Relaxed structures: P6/mmm MgB2(10-11) on P-6m2 WC(10-10)

3 cells of MgB2(10-11) on 5 of WC(10-10), with [01-1-1] along [1-21-6]; the film is strained by +2.5% and −0.6% in the plane and −0.7% along its normal. The learned potential PET-MAD placed the film on the substrate, for up to three pairs of terminations. DFT then relaxed up to 6 Å on each side of the interface, with the rest of the substrate held and the rest of the film rigid, and the same atoms of each slab alone.

The interface (36 B, 25 C, 18 Mg and 25 W atoms), relaxed in r2SCAN+rVV10:
104
Lattice="-5.6658 2.9049 0 -2.8329 -5.8098 0 0 0 38.4" pbc="T T F"
W -5.668 -2.905 7.57
W -2.835 -2.905 7.57
W -5.668 0 7.57
W -2.835 0 7.57
W -0.002 0 7.57
C -4.253 -4.358 8.296
C -7.086 -1.453 8.296
C -4.253 -1.453 8.296
C -1.42 -1.453 8.296
C -4.253 1.452 8.296
W -2.834 -4.357 10.001
W -5.667 -1.452 10.001
W -2.834 -1.452 10.001
W -5.667 1.452 10.001
W -2.834 1.452 10.001
C -7.087 -2.905 10.857
C -4.254 -2.905 10.857
C -1.421 -2.905 10.857
C -4.254 0 10.857
C -1.421 0 10.857
W -5.666 -2.905 12.531
W -2.833 -2.905 12.531
W -5.666 0 12.531
W -2.833 0 12.531
W 0 0 12.531
C -4.249 -4.357 13.369
C -7.082 -1.452 13.369
C -4.249 -1.452 13.369
C -1.416 -1.452 13.369
C -4.249 1.452 13.369
W -2.83 -4.359 15.04
W -2.831 -1.448 15.037
W -5.664 1.448 15.043
W -2.833 1.453 15.047
W -5.666 -1.452 15.051
C -7.079 -2.905 15.905
C -4.253 -2.905 15.876
C -7.073 -0.005 15.889
C -4.257 0.006 15.886
C -1.407 0.007 15.871
W -2.835 -2.907 17.512
W -2.814 -0.021 17.538
W -5.666 -2.894 17.561
W -5.673 0.031 17.583
W -5.67 2.891 17.554
C -1.452 -1.451 18.226
C -4.239 -1.447 18.286
C -4.191 -4.371 18.354
C -4.2 1.46 18.407
C -7.168 -1.443 18.453
B -2.92 -4.419 19.558
B -4.031 -1.44 19.821
B -4.802 1.429 19.86
Mg -6.232 -2.183 20.343
Mg -1.445 -2.193 20.267
Mg -2.385 0.734 20.271
B -3.824 -2.978 20.6
B -4.823 -0.111 20.65
B -5.708 2.767 20.57
B -1.088 -0.45 21.929
B -4.822 -3.37 21.965
B -5.819 -0.464 22.007
Mg -2.547 -4.181 22.356
Mg -3.481 -1.253 22.361
Mg -4.431 1.635 22.354
B -5.879 -2.09 22.716
B -1.183 -2.093 22.695
B -2.1 0.811 22.695
B -6.895 -2.438 24.081
B -2.179 -2.427 24.08
B -3.114 0.477 24.073
Mg -0.789 -0.345 24.447
Mg -4.562 -3.249 24.453
Mg -5.511 -0.342 24.456
B -2.234 -4.059 24.814
B -3.178 -1.154 24.814
B -4.122 1.751 24.814
B -3.268 -4.415 26.215
B -4.213 -1.51 26.215
B -5.157 1.395 26.215
Mg -6.592 -2.315 26.539
Mg -1.871 -2.315 26.539
Mg -2.815 0.59 26.539
B -4.268 -3.135 26.902
B -5.213 -0.23 26.902
B -0.491 -0.23 26.902
B -5.303 -3.482 28.321
B -6.247 -0.577 28.321
B -1.526 -0.577 28.321
Mg -2.95 -4.293 28.564
Mg -3.894 -1.388 28.564
Mg -4.838 1.517 28.564
B -6.228 -2.179 28.997
B -1.507 -2.179 28.997
B -2.451 0.726 28.997
B -7.282 -2.53 30.558
B -2.561 -2.53 30.558
B -3.505 0.375 30.558
Mg -4.922 -3.338 30.761
Mg -5.866 -0.433 30.761
Mg -1.145 -0.433 30.761
B -2.513 -4.121 30.901
B -3.458 -1.216 30.901
B -4.402 1.688 30.901

The strained slab of P6/mmm MgB2(10-11) alone (36 B and 18 Mg atoms), relaxed in r2SCAN+rVV10:
54
Lattice="-5.6658 2.9049 0 -2.8329 -5.8098 0 0 0 24" pbc="T T F"
B -3.024 -4.367 6.527
B -3.969 -1.462 6.527
B -4.913 1.443 6.527
Mg -6.277 -2.241 6.701
Mg -1.555 -2.241 6.701
Mg -2.5 0.664 6.701
B -3.899 -3.047 6.868
B -4.844 -0.142 6.868
B -0.122 -0.142 6.869
B -4.944 -3.394 8.497
B -5.888 -0.49 8.498
B -1.167 -0.489 8.498
Mg -2.547 -4.179 8.897
Mg -3.492 -1.274 8.897
Mg -4.436 1.631 8.897
B -5.859 -2.089 9.139
B -1.137 -2.089 9.139
B -2.082 0.817 9.139
B -6.9 -2.434 10.595
B -2.178 -2.434 10.595
B -3.122 0.471 10.595
Mg -4.558 -3.245 10.954
Mg -5.502 -0.341 10.954
Mg -0.781 -0.34 10.954
B -2.216 -4.055 11.301
B -3.16 -1.15 11.301
B -4.105 1.755 11.301
B -3.251 -4.411 12.701
B -4.195 -1.506 12.701
B -5.139 1.399 12.701
Mg -6.575 -2.311 13.026
Mg -1.853 -2.311 13.026
Mg -2.797 0.594 13.026
B -4.251 -3.131 13.389
B -5.195 -0.226 13.389
B -0.473 -0.226 13.389
B -5.285 -3.478 14.807
B -6.23 -0.573 14.807
B -1.508 -0.573 14.807
Mg -2.932 -4.289 15.05
Mg -3.876 -1.384 15.05
Mg -4.82 1.521 15.05
B -6.21 -2.175 15.483
B -1.489 -2.175 15.483
B -2.433 0.73 15.483
B -7.265 -2.526 17.045
B -2.543 -2.526 17.045
B -3.487 0.379 17.045
Mg -4.904 -3.333 17.248
Mg -5.848 -0.429 17.248
Mg -1.127 -0.429 17.248
B -2.495 -4.117 17.387
B -3.44 -1.212 17.387
B -4.384 1.693 17.387
